Relaxed structures from a DFT study of interstitial H near the interface of amorphous ZrO2 on amorphous SiO2

They can include metastable forms and reference structures, such as a clean host or a free molecule. Learned potentials proposed many of the starting structures, and made any amorphous part.

A periodic cell (HO150Si35Zr40, charge +1), relaxed in HSE06:
226
Lattice="11 0 0 0 11 0 0 0 24.5741" pbc="T T T"
O 7.044 3.702 0.098
Zr 8.04 7.387 0.124
Si 8.012 2.394 0.211
Zr 3.297 10.776 0.276
O 0.769 8.718 0.518
O 1.206 3.302 0.583
Zr 4.333 7.596 0.935
O 7.062 1.272 0.96
O 9.314 2.833 1.11
Zr 10.618 4.67 1.178
O 6.238 8.033 1.238
O 1.6 0.284 1.33
Zr 10.797 10.35 1.316
O 9.026 8.746 1.417
O 8.723 5.876 1.509
Zr 7.272 10.113 1.506
O 3.976 0.895 1.925
O 3.411 9.279 1.943
O 9.062 0.156 2.034
Zr 2.237 2.142 2.111
O 0.643 5.91 2.344
O 3.441 6.7 2.526
O 4.183 3.376 2.556
Zr 5.67 1.968 2.76
O 0.21 1.581 3.02
O 7.389 3.032 3.021
O 0.205 9.121 2.998
O 5.847 10.817 2.974
Zr 9.271 1.921 3.146
Zr 7.883 5.002 3.179
O 9.817 4.172 3.262
Zr 1.664 7.668 3.287
O 7.54 9.143 3.329
Zr 9.343 8.292 3.442
O 1.642 3.57 3.47
Zr 3.719 10.479 3.556
Zr 3.952 5.055 3.722
O 5.951 5.489 3.671
O 2.56 1.047 3.986
O 8.2 0.611 4.418
Zr 0.376 5.036 4.391
O 8.323 6.656 4.354
O 10.918 7.139 4.487
O 2.735 8.79 4.559
O 5.361 1.715 4.7
O 2.197 6.016 4.68
Zr 6.702 10.11 4.894
Zr 1.13 2.036 5.039
O 9.983 2.375 5.26
O 4.705 10.172 5.262
O 3.876 3.896 5.415
O 9.251 9.084 5.361
O 7.601 4.415 5.51
O 6.173 8.188 5.531
O 0.279 0.201 5.695
Zr 6.551 6.23 5.692
O 4.497 6.298 5.668
O 1.254 3.909 5.898
Zr 9.209 0.406 6.143
O 10.162 5.326 6.095
Zr 4.146 8.37 6.211
Zr 9.819 7.33 6.305
Zr 4.461 2.209 6.426
Zr 9.032 3.668 6.639
O 2.427 1.639 6.7
Zr 2.76 5.171 6.679
O 7.313 10.677 6.763
O 8.042 6.74 7.144
O 0.457 8.08 7.227
Zr 0.881 10.123 7.215
O 8.386 1.86 7.26
O 2.812 9.693 7.397
O 4.88 0.552 7.627
O 3.168 7.017 7.575
O 5.918 2.861 7.734
O 9.874 10.366 7.826
O 3.429 3.682 8.042
O 5.085 8.727 7.996
O 1.245 5.522 8.123
O 0.053 3.029 8.173
Zr 6.78 0.953 8.315
O 5.802 5.75 8.275
Zr 1.833 2.251 8.595
O 8.828 4.243 8.602
O 1.012 0.393 8.768
Zr 1.65 7.417 8.896
Zr 4.006 10.312 9.011
Zr 7.79 6.027 9.066
Zr 5.117 4.006 9.372
Zr 10.846 4.641 9.373
O 9.791 6.506 9.389
Zr 4.887 7.353 9.451
O 8.422 1.089 9.75
O 3.372 1.286 9.655
O 6.065 10.421 9.681
O 3.176 8.503 9.764
O 0.396 8.921 9.758
Zr 10.162 10.754 9.814
O 6.926 7.609 9.923
O 3.787 5.775 10.085
O 5.969 2.184 10.232
O 6.908 4.587 10.311
O 1.421 3.552 10.434
O 1.069 6.259 10.611
Zr 8.033 2.888 10.668
O 9.052 9.31 10.835
O 9.864 3.708 11.032
Zr 10.4 7.654 11.064
Zr 7.034 9.357 11.094
O 10.873 0.948 11.167
O 4.015 3.623 11.181
Zr 4.217 1.633 11.426
O 5.113 8.327 11.455
O 3.918 10.584 11.481
Zr 2.599 5.069 11.605
Zr 0.298 2.614 12.046
O 8.925 6.643 12.044
O 7.073 10.966 12.261
Si 4.187 9.283 12.397
O 2.44 1.886 12.498
O 7.96 2.408 12.578
O 0.377 7.79 12.738
Si 7.111 1.216 13.236
O 1.009 4.344 13.172
O 3.514 5.851 13.192
O 7.262 8.23 13.155
O 2.93 8.657 13.195
O 5.509 1.79 13.257
Si 8.38 7.055 13.481
O 5.184 9.715 13.638
H 5.33 2.582 13.787
O 0.367 1.851 13.901
Si 1.906 1.414 13.985
O 2.066 10.85 14.164
O 7.71 5.855 14.325
Si 0.064 7.587 14.298
Si 6.167 8.647 14.333
O 9.46 7.786 14.447
O 9.647 4.169 14.493
Si 0.245 4.569 14.627
Si 4.345 6.006 14.559
O 5.387 7.267 14.587
Si 2.32 9.332 14.555
O 7.549 0.856 14.728
O 5.078 4.554 14.8
O 0.438 6.146 14.885
O 2.844 2.166 15.051
O 0.947 8.68 15.076
Si 8.405 4.794 15.344
O 7.062 9.354 15.481
O 3.368 9.259 15.779
O 7.232 3.819 15.943
O 3.512 6.263 15.939
Si 7.689 10.805 15.943
O 0.708 3.855 15.998
Si 5.623 3.917 16.207
O 4.957 2.458 16.463
O 9.215 10.866 16.485
Si 3.401 1.998 16.56
O 9.083 5.531 16.603
O 0.303 1.423 17.043
O 3.111 0.508 17.062
O 6.799 0.275 17.192
Si 3.353 9.937 17.245
Si 0.893 2.934 17.307
O 5.088 4.831 17.435
Si 4.234 6.226 17.399
O 2.499 2.912 17.542
O 5.37 7.351 17.626
Si 10.02 0.643 17.671
O 4.76 9.835 17.952
Si 8.937 5.735 18.19
O 2.353 9.113 18.203
O 9.158 1.793 18.448
Si 6.171 10.394 18.376
O 3.131 6.532 18.536
O 7.642 6.569 18.515
O 0.169 3.453 18.664
O 10.215 6.54 18.728
O 7.034 9.069 18.725
Si 6.457 7.558 18.808
O 10.401 10.576 18.824
O 8.724 4.323 18.926
Si 9.695 3.096 19.263
Si 2.601 7.902 19.261
O 6.016 0.311 19.67
O 1.226 7.574 19.96
Si 10.683 7.224 20.103
O 5.888 7.189 20.277
Si 9.908 10.205 20.325
O 3.621 8.396 20.431
O 9.894 8.599 20.448
O 8.431 10.762 20.65
Si 7.029 0.513 20.892
O 9.668 2.887 20.881
O 7.215 2.095 21.044
O 10.475 6.171 21.322
Si 4.709 7.577 21.313
O 10.923 10.91 21.377
Si 8.367 2.868 21.857
O 3.952 6.28 21.911
O 7.808 4.333 22.228
O 6.31 10.949 22.211
O 5.384 8.494 22.488
Si 0.443 0.353 22.829
O 1.014 1.885 22.816
O 1.046 7.531 22.802
O 5.204 4.228 22.897
Si 10.676 6.612 22.868
O 2.603 4.119 22.999
Si 3.882 5.15 23.086
Si 6.111 9.743 23.229
O 1.731 10.3 23.164
O 8.565 2.08 23.277
O 9.433 7.49 23.348
Si 6.691 4.628 23.372
Si 1.973 2.823 23.746
Si 1.598 8.697 23.735
O 6.779 6.159 23.792
O 10.787 5.393 23.937
O 10.444 0.057 24.035
O 7.486 9.37 24.004
O 3.176 8.637 24.099
O 3.084 1.82 24.376
O 3.925 5.933 24.494
O 5.248 10.291 24.505

A periodic cell (HO150Si35Zr40, net moment 1 μB), relaxed in HSE06:
226
Lattice="11 0 0 0 11 0 0 0 24.5741" pbc="T T T"
O 7.005 3.691 0.081
Zr 8.012 7.372 0.138
Si 7.967 2.384 0.2
Zr 3.259 10.79 0.289
O 0.681 8.748 0.504
O 1.144 3.293 0.582
Zr 4.284 7.611 0.94
O 7.016 1.279 0.973
O 9.269 2.821 1.092
Zr 10.565 4.684 1.206
O 6.195 8.028 1.211
O 1.564 0.297 1.313
Zr 10.754 10.376 1.335
O 8.996 8.742 1.421
Zr 7.244 10.105 1.521
O 8.669 5.898 1.561
O 3.95 0.905 1.925
O 9.005 0.155 2.044
O 3.385 9.3 1.976
Zr 2.199 2.149 2.11
O 0.6 5.925 2.349
O 4.171 3.401 2.544
O 3.424 6.724 2.54
Zr 5.647 1.98 2.735
O 0.158 1.556 3.001
O 0.185 9.138 2.999
O 5.833 10.798 2.982
O 7.352 3.055 3.055
Zr 9.221 1.932 3.155
O 9.791 4.169 3.263
Zr 7.85 5.043 3.292
Zr 1.669 7.712 3.344
O 7.5 9.09 3.323
O 1.577 3.559 3.438
Zr 9.331 8.284 3.456
Zr 3.735 10.498 3.591
Zr 3.975 5.077 3.732
O 5.935 5.523 3.74
O 2.525 1.044 3.981
O 8.167 0.607 4.427
Zr 0.362 5.053 4.388
O 8.369 6.672 4.429
O 10.944 7.179 4.514
O 2.729 8.822 4.609
O 5.273 1.672 4.653
O 2.196 6.014 4.68
Zr 6.721 10.056 4.912
Zr 1.078 2.036 5.017
O 9.945 2.384 5.248
O 4.722 10.156 5.306
O 3.863 3.873 5.383
O 9.182 9.104 5.362
O 0.221 0.21 5.646
O 7.598 4.454 5.557
O 6.18 8.159 5.627
O 4.455 6.316 5.726
O 1.251 3.888 5.863
Zr 6.532 6.207 5.942
O 10.151 5.35 6.072
Zr 9.179 0.416 6.163
Zr 9.817 7.369 6.332
Zr 4.172 8.392 6.327
Zr 4.401 2.145 6.387
O 2.343 1.513 6.713
Zr 9.059 3.692 6.666
Zr 2.774 5.178 6.659
O 7.297 10.692 6.772
O 8.093 6.815 7.24
O 0.436 8.26 7.206
Zr 0.925 10.315 7.239
O 8.395 1.888 7.289
O 5.905 2.838 7.581
O 2.753 9.591 7.56
O 4.824 0.555 7.683
O 3.299 6.933 7.747
O 1.185 5.659 7.918
O 9.912 10.425 7.856
O 3.421 3.664 7.974
O 0.106 3.081 8.128
O 5.072 8.755 8.085
O 5.895 5.78 8.174
Zr 6.76 0.983 8.314
Zr 1.9 2.273 8.637
O 8.902 4.352 8.575
Zr 1.632 7.55 8.768
O 0.962 0.461 8.89
Zr 7.874 6.113 9.229
Zr 4.066 10.337 9.178
Zr 5.221 3.954 9.252
Zr 10.927 4.702 9.274
O 9.902 6.636 9.313
Zr 4.806 7.271 9.504
O 8.434 1.067 9.746
O 3.345 1.315 9.702
O 6.136 10.47 9.659
O 6.821 7.636 9.908
O 3.153 8.46 9.856
O 0.427 8.941 9.923
Zr 10.148 10.767 9.886
O 6.011 2.242 10.136
O 6.951 4.585 10.28
O 3.935 5.598 10.318
O 1.499 3.547 10.396
O 1.109 6.256 10.37
Zr 8.071 2.873 10.674
O 9.078 9.222 10.814
O 9.929 3.752 10.961
Zr 10.495 7.589 11.073
Zr 7.056 9.386 11.063
O 10.7 0.963 11.342
O 4.102 10.724 11.423
O 5.087 8.403 11.471
Zr 4.142 1.881 11.565
O 8.72 6.473 11.577
Zr 0.379 2.681 11.922
Zr 2.469 5.472 11.887
O 3.764 3.842 12.343
O 7.281 10.852 12.338
Si 4.237 9.446 12.395
O 7.92 2.39 12.528
O 2.243 1.633 12.555
O 0.935 7.041 12.566
O 5.476 1.665 13.021
O 7.28 8.125 13.03
O 1.018 4.38 13.109
Si 8.383 6.911 13.083
O 2.813 9.112 13.078
Si 7.013 1.2 13.177
H 4.18 3.94 13.216
O 3.468 6.322 13.399
O 9.768 7.667 13.529
O 5.241 9.678 13.68
Si 0.268 7.169 14.039
Si 1.712 1.411 14.085
O 0.36 2.33 14.076
O 7.886 5.822 14.133
Si 6.323 8.655 14.287
O 1.327 10.879 14.345
Si 2.068 9.458 14.476
Si 0.204 4.167 14.632
O 7.477 0.948 14.714
O 9.56 3.948 14.665
Si 4.364 6.238 14.719
O 4.925 4.696 14.821
O 5.58 7.319 14.781
O 0.941 8.377 14.839
O 0.216 5.844 14.889
O 2.815 1.913 15.127
Si 8.39 4.83 15.328
O 7.323 9.377 15.329
O 3.136 9.488 15.67
Si 7.814 10.864 15.843
O 7.145 3.947 15.891
O 0.724 3.811 16.144
Si 5.549 3.938 16.139
O 3.576 6.487 16.119
O 9.363 10.948 16.335
O 4.984 2.44 16.359
Si 3.469 1.932 16.607
O 8.897 5.745 16.566
O 0.457 1.343 17.125
O 7.013 0.182 17.202
Si 3.446 9.922 17.181
O 3.308 0.51 17.319
Si 0.995 2.87 17.413
O 4.993 4.733 17.445
O 4.979 9.65 17.504
Si 10.099 0.604 17.631
O 2.606 2.9 17.573
Si 4.27 6.182 17.556
O 5.496 7.166 17.868
Si 9.005 5.752 18.174
O 2.551 9.069 18.21
Si 6.244 10.259 18.256
O 9.234 1.746 18.406
O 8.872 4.259 18.733
O 3.168 6.475 18.697
O 10.336 6.511 18.678
O 0.293 3.318 18.809
O 7.083 8.979 18.78
O 10.372 10.49 18.775
O 7.799 6.504 18.873
Si 6.567 7.468 19.021
Si 9.75 3.034 19.248
Si 2.665 7.899 19.326
O 5.929 0.162 19.55
O 1.24 7.678 19.973
Si 10.715 7.222 20.079
Si 9.86 10.168 20.285
O 9.863 8.561 20.42
O 5.964 7.19 20.492
O 3.682 8.406 20.493
O 8.371 10.721 20.566
Si 6.931 0.408 20.791
O 9.552 2.849 20.853
O 7.103 1.99 20.985
O 10.5 6.169 21.301
Si 4.702 7.554 21.425
O 10.835 10.904 21.36
Si 8.237 2.791 21.809
O 3.882 6.261 21.935
O 6.226 10.813 22.105
O 7.674 4.259 22.16
O 5.306 8.424 22.663
Si 0.372 0.349 22.815
O 0.952 1.881 22.799
O 1.004 7.533 22.817
O 5.126 4.216 22.935
Si 10.633 6.611 22.862
O 2.526 4.121 23.009
Si 3.808 5.139 23.118
O 1.666 10.303 23.135
O 8.456 2.037 23.246
O 9.372 7.48 23.314
Si 6.072 9.726 23.259
Si 6.632 4.606 23.359
Si 1.902 2.814 23.746
Si 1.529 8.72 23.74
O 6.776 6.134 23.77
O 10.722 5.402 23.945
O 10.389 0.073 24.037
O 7.462 9.386 24.016
O 3.102 8.669 24.134
O 3.033 1.824 24.361
O 3.859 5.94 24.513
O 5.22 10.341 24.505

A periodic cell (HO150Si35Zr40, charge -1), relaxed in HSE06:
226
Lattice="11 0 0 0 11 0 0 0 24.5741" pbc="T T T"
O 7.026 3.683 0.106
Si 7.995 2.372 0.228
Zr 8.049 7.362 0.161
Zr 3.317 10.785 0.249
O 1.242 3.276 0.574
O 0.764 8.77 0.557
O 7.032 1.249 0.939
Zr 4.335 7.605 0.924
O 9.302 2.8 1.113
Zr 10.604 4.624 1.188
O 6.245 8.013 1.25
O 1.644 0.301 1.292
O 9.009 8.73 1.432
Zr 10.816 10.434 1.407
O 8.721 5.826 1.497
Zr 7.256 10.09 1.512
O 3.988 0.898 1.903
O 3.437 9.284 1.929
O 9.008 0.141 2.055
Zr 2.241 2.133 2.127
O 0.625 5.882 2.317
O 3.442 6.699 2.492
O 4.148 3.38 2.56
Zr 5.654 1.972 2.752
O 0.164 1.445 2.939
O 7.38 3.012 3.021
O 0.208 9.14 3.01
O 5.866 10.818 2.963
Zr 9.25 1.891 3.183
Zr 7.879 5.001 3.219
O 9.806 4.127 3.256
Zr 1.673 7.666 3.275
O 7.532 9.13 3.348
O 1.531 3.491 3.451
Zr 9.343 8.299 3.461
Zr 3.748 10.474 3.547
Zr 3.982 5.084 3.746
O 5.96 5.494 3.668
O 2.552 1.029 3.981
O 8.366 6.652 4.326
Zr 0.358 5.023 4.364
O 8.213 0.601 4.471
O 10.951 7.147 4.467
O 2.745 8.782 4.528
O 2.19 5.994 4.626
O 5.307 1.691 4.664
Zr 6.732 10.096 4.927
Zr 1.121 2.014 5.061
O 4.741 10.135 5.227
O 9.978 2.336 5.258
O 3.808 3.865 5.378
O 9.279 9.079 5.377
O 7.606 4.421 5.483
O 0.27 0.176 5.613
O 4.484 6.27 5.625
O 6.2 8.161 5.572
Zr 6.541 6.204 5.796
O 1.211 3.907 5.87
O 10.141 5.317 6.032
Zr 9.217 0.396 6.229
Zr 4.185 8.35 6.237
Zr 9.893 7.326 6.296
Zr 4.396 2.169 6.406
Zr 9.025 3.645 6.631
O 2.354 1.615 6.721
Zr 2.706 5.144 6.675
O 7.353 10.668 6.783
O 8.097 6.864 7.099
Zr 1.016 10.095 7.074
O 0.525 8.084 7.227
O 2.926 9.701 7.21
O 8.448 1.842 7.419
O 3.124 7.007 7.521
O 4.908 0.54 7.572
O 5.864 2.905 7.584
O 10.106 10.391 7.82
O 3.359 3.681 8.017
O 5.852 5.827 8.049
O 5.081 8.783 8.049
O 1.17 5.486 8.092
O 0.038 2.956 8.154
Zr 6.737 0.963 8.394
O 8.827 4.416 8.428
Zr 1.782 2.16 8.745
O 1.449 0.13 8.784
Zr 7.823 6.158 9.001
Zr 1.67 7.31 8.956
Zr 3.808 10.416 8.995
Zr 5.149 4.061 9.184
Zr 10.761 4.581 9.36
O 9.793 6.507 9.434
Zr 4.894 7.438 9.501
O 3.527 1.435 9.618
O 8.206 10.955 9.596
O 3.148 8.536 9.714
O 6.998 7.798 9.791
O 0.452 8.752 9.831
Zr 10.25 10.483 9.827
O 5.728 10.79 9.892
O 6.269 2.433 10.04
O 3.696 5.841 10.001
O 6.727 4.968 10.287
O 1.26 3.458 10.478
O 1.059 6.104 10.621
O 10.879 1.087 10.758
Zr 7.22 9.605 10.823
O 4.123 3.613 10.978
O 9.529 3.867 10.957
O 9.25 9.133 11.024
Zr 10.443 7.488 11.193
O 5.159 8.452 11.348
Zr 4.486 1.6 11.405
Zr 7.548 3.441 11.397
Zr 2.6 4.887 11.52
O 3.723 10.632 11.473
Zr 10.752 2.552 12.051
O 9.05 6.487 12.279
Si 4.206 9.353 12.315
O 7.533 10.707 12.415
O 2.932 1.963 12.609
O 6.229 1.958 12.582
O 8.73 2.058 12.591
H 6.999 4.407 12.83
O 0.553 7.714 12.775
Si 7.511 1.108 13.143
O 0.785 4.188 13.129
O 3.407 5.775 13.118
O 7.298 8.165 13.137
O 3.053 8.616 13.197
O 5.247 9.816 13.513
O 0.482 1.591 13.617
Si 8.441 7.113 13.614
Si 2.056 1.403 13.848
O 2.276 10.845 14.122
Si 6.166 8.672 14.2
Si 0.159 7.589 14.316
O 5.281 7.337 14.431
O 9.514 4.162 14.486
Si 4.27 6.054 14.454
O 9.577 7.929 14.46
Si 2.457 9.326 14.539
Si 0.129 4.538 14.592
O 7.755 6.072 14.646
O 7.531 0.913 14.74
O 5.027 4.646 14.763
O 0.387 6.1 14.885
O 2.635 2.204 15.119
O 1.095 8.652 15.085
Si 8.348 4.799 15.435
O 7.005 9.365 15.417
O 3.433 6.344 15.84
O 3.47 9.291 15.809
Si 7.596 10.811 15.911
O 0.57 3.788 15.955
O 7.135 3.854 15.979
Si 5.515 3.955 16.14
O 4.833 2.512 16.444
Si 3.29 2.033 16.566
O 9.091 10.845 16.554
O 9.162 5.307 16.733
O 6.642 0.265 17.127
O 3.07 0.531 17.086
O 0.186 1.405 17.074
Si 0.777 2.922 17.289
Si 4.142 6.277 17.299
Si 3.324 9.966 17.266
O 4.971 4.878 17.374
O 2.374 2.916 17.577
O 5.274 7.408 17.555
Si 9.909 0.637 17.711
O 4.654 9.868 18.122
O 2.274 9.132 18.172
Si 8.864 5.692 18.255
O 7.54 6.547 18.353
Si 6.115 10.407 18.37
O 9.047 1.797 18.487
O 3.045 6.562 18.453
O 0.041 3.475 18.636
Si 6.391 7.566 18.712
O 6.993 9.073 18.663
O 10.092 6.563 18.8
O 10.319 10.586 18.873
O 8.618 4.344 19.105
Si 2.539 7.914 19.216
Si 9.607 3.094 19.299
O 6.051 0.344 19.656
O 1.172 7.581 19.937
Si 10.639 7.23 20.147
O 5.851 7.193 20.196
O 3.568 8.369 20.398
Si 9.871 10.208 20.383
O 9.867 8.604 20.522
O 8.397 10.749 20.73
Si 7.001 0.518 20.923
O 9.653 2.838 20.912
O 7.181 2.099 21.091
Si 4.684 7.564 21.256
O 10.484 6.161 21.355
O 10.892 10.919 21.418
Si 8.356 2.854 21.89
O 3.952 6.253 21.86
O 6.244 10.936 22.212
O 7.82 4.328 22.258
O 5.369 8.473 22.433
O 1.003 1.89 22.817
O 1.038 7.529 22.848
Si 0.426 0.361 22.869
O 5.208 4.228 22.889
Si 10.683 6.589 22.905
O 2.607 4.116 22.978
Si 3.883 5.151 23.061
Si 6.105 9.699 23.212
O 1.714 10.303 23.164
O 8.552 2.056 23.296
Si 6.688 4.624 23.39
O 9.435 7.458 23.378
Si 1.996 2.81 23.731
O 6.769 6.154 23.804
Si 1.576 8.714 23.771
O 10.798 5.351 23.942
O 7.483 9.328 23.971
O 10.447 0.083 24.091
O 3.163 8.643 24.092
O 3.133 1.797 24.285
O 3.918 5.953 24.453
O 5.256 10.221 24.508

A periodic cell (O150Si35Zr40), relaxed in r2SCAN:
225
Lattice="11 0 0 0 11 0 0 0 24.5741" pbc="T T T"
O 6.942 3.691 0.12
Zr 8.004 7.369 0.108
Si 7.924 2.382 0.221
Zr 3.233 10.799 0.228
O 0.666 8.727 0.495
O 1.185 3.266 0.562
Zr 4.289 7.615 0.896
O 6.983 1.251 0.96
O 9.247 2.814 1.09
Zr 10.594 4.638 1.177
O 1.559 0.304 1.288
O 6.21 8.015 1.256
Zr 10.74 10.38 1.341
O 8.689 5.824 1.431
O 8.98 8.727 1.412
Zr 7.211 10.09 1.506
O 3.935 0.881 1.888
O 3.302 9.233 1.961
O 8.988 0.148 2.071
Zr 2.204 2.153 2.124
O 0.577 5.944 2.327
O 4.134 3.358 2.531
O 3.444 6.68 2.496
Zr 5.631 1.959 2.771
O 0.173 1.58 2.987
O 7.355 3.012 3.042
O 0.186 9.14 2.991
O 5.819 10.799 2.972
Zr 7.848 5.013 3.133
Zr 9.224 1.921 3.184
Zr 1.683 7.692 3.25
O 9.783 4.154 3.255
O 7.51 9.124 3.347
O 1.588 3.593 3.441
Zr 9.326 8.29 3.46
Zr 3.709 10.464 3.552
Zr 3.921 5.044 3.737
O 5.935 5.431 3.696
O 2.555 1.054 4.01
O 8.338 6.612 4.29
Zr 0.319 5.07 4.396
O 8.177 0.625 4.477
O 10.937 7.187 4.521
O 2.171 6.024 4.649
O 2.715 8.791 4.576
O 5.301 1.682 4.709
Zr 6.72 10.088 4.931
Zr 1.094 2.061 5.048
O 4.723 10.13 5.242
O 9.938 2.385 5.309
O 3.748 3.804 5.379
O 9.228 9.102 5.39
O 0.229 0.188 5.496
O 7.596 4.378 5.618
O 4.472 6.217 5.642
O 6.197 8.138 5.562
Zr 6.547 6.156 5.785
O 1.181 3.923 5.886
O 10.117 5.358 6.112
Zr 9.234 0.418 6.204
Zr 4.192 8.316 6.217
Zr 9.939 7.4 6.347
Zr 4.338 2.129 6.445
Zr 2.729 5.14 6.691
O 2.244 1.486 6.79
Zr 9.046 3.673 6.752
O 7.379 10.649 6.81
Zr 1.139 10.31 7.026
O 8.106 6.904 7.099
O 0.54 8.269 7.233
O 2.936 9.59 7.253
O 8.482 1.839 7.481
O 4.89 0.492 7.563
O 5.847 2.842 7.642
O 3.251 6.973 7.626
O 10.242 10.564 7.854
O 3.377 3.701 8.046
O 1.149 5.631 7.986
O 5.136 8.813 8.038
O 5.922 5.81 8.074
O 0.122 3.074 8.188
Zr 6.765 0.917 8.347
O 8.777 4.397 8.675
O 1.665 0.023 8.89
Zr 1.645 7.459 8.863
Zr 1.73 2.078 8.992
Zr 7.864 6.28 8.996
Zr 3.799 10.425 9.027
Zr 5.147 4.028 9.222
O 9.875 6.643 9.34
Zr 10.895 4.692 9.354
Zr 4.938 7.463 9.444
O 8.242 10.9 9.619
O 3.652 1.519 9.675
O 7.067 7.944 9.783
O 3.169 8.498 9.765
O 0.427 8.849 9.938
Zr 10.28 10.572 9.864
O 5.756 10.844 9.904
O 3.887 5.738 10
O 6.545 2.46 10.082
O 0.096 1.313 10.383
O 6.696 5.125 10.405
O 1.417 3.612 10.493
O 1.145 6.201 10.511
Zr 7.247 9.658 10.95
O 4.28 3.516 11.121
Zr 7.809 3.69 11.138
O 9.803 3.889 11.065
Zr 10.462 7.53 11.183
O 5.175 8.454 11.324
O 9.284 9.286 11.281
Zr 4.917 1.435 11.351
Zr 2.809 4.941 11.449
O 3.721 10.627 11.374
O 8.817 6.47 11.966
Zr 0.037 2.525 12.087
O 6.955 0.381 12.166
Si 4.159 9.34 12.247
O 1.854 1.847 12.505
O 9.372 1.519 12.704
O 7.153 2.854 12.813
O 0.543 7.215 12.782
O 7.266 8.289 13.039
Si 7.806 1.379 13.147
O 2.934 8.648 13.071
O 4.316 1.456 13.233
O 3.39 5.816 13.157
Si 8.308 7.053 13.376
O 0.548 3.944 13.494
O 5.168 9.786 13.481
Si 2.775 1.344 13.707
O 2.177 10.886 14.108
Si 6.12 8.693 14.174
O 7.57 5.926 14.277
Si 0.088 7.394 14.305
O 9.492 7.738 14.253
O 5.29 7.335 14.416
Si 2.327 9.327 14.433
Si 4.242 6.078 14.508
O 7.622 0.894 14.674
O 9.349 4.147 14.8
O 4.962 4.653 14.807
Si 10.959 4.452 14.898
O 0.929 8.646 14.882
O 2.613 2.23 15.059
O 0.291 6.027 15.132
O 6.997 9.373 15.36
Si 8.124 4.955 15.464
O 3.309 9.184 15.716
O 3.456 6.413 15.909
Si 7.625 10.807 15.864
O 7.024 3.959 16.103
Si 5.408 3.941 16.195
O 0.4 3.727 16.262
O 4.847 2.442 16.399
Si 3.3 1.987 16.501
O 9.125 10.775 16.493
O 8.696 5.884 16.656
O 3.158 0.464 16.956
O 6.683 0.242 17.102
O 0.251 1.233 17.149
Si 3.315 9.897 17.162
O 4.755 4.759 17.447
Si 4.175 6.275 17.37
Si 0.81 2.746 17.461
O 2.418 2.801 17.586
O 5.524 7.163 17.555
Si 9.913 0.504 17.715
O 4.721 9.657 17.874
O 2.259 9.225 18.187
Si 8.841 5.756 18.253
Si 6.114 10.308 18.281
O 9.054 1.67 18.484
O 3.145 6.725 18.528
O 7.043 9.017 18.62
O 8.759 4.226 18.73
O 10.193 6.493 18.713
Si 6.444 7.518 18.843
O 0.165 3.194 18.879
O 10.227 10.41 18.86
O 7.642 6.491 18.991
Si 9.607 2.985 19.279
Si 2.512 8.036 19.268
O 5.919 0.198 19.599
O 1.125 7.648 19.919
Si 10.617 7.187 20.103
O 5.686 7.333 20.252
Si 9.749 10.108 20.378
O 3.444 8.52 20.522
O 9.758 8.501 20.53
O 8.272 10.669 20.712
Si 6.864 0.435 20.872
O 9.473 2.857 20.892
O 7.035 2.023 21.031
O 10.483 6.094 21.301
Si 4.54 7.633 21.333
O 10.762 10.88 21.388
Si 8.173 2.817 21.854
O 3.813 6.284 21.862
O 7.636 4.294 22.218
O 6.101 10.893 22.184
O 5.266 8.434 22.566
Si 0.314 0.349 22.825
O 0.889 1.882 22.79
Si 10.652 6.554 22.849
O 0.998 7.513 22.788
O 2.481 4.122 22.945
O 5.072 4.24 22.92
Si 3.745 5.168 23.055
O 1.611 10.303 23.129
Si 6.024 9.702 23.246
O 8.408 2.038 23.269
O 9.384 7.413 23.309
Si 6.563 4.622 23.399
Si 1.9 2.8 23.693
Si 1.505 8.707 23.719
O 6.671 6.156 23.815
O 10.782 5.34 23.916
O 7.439 9.355 23.956
O 10.332 0.079 24.053
O 3.087 8.674 24.077
O 3.056 1.788 24.227
O 3.773 5.967 24.454
O 5.204 10.219 24.569
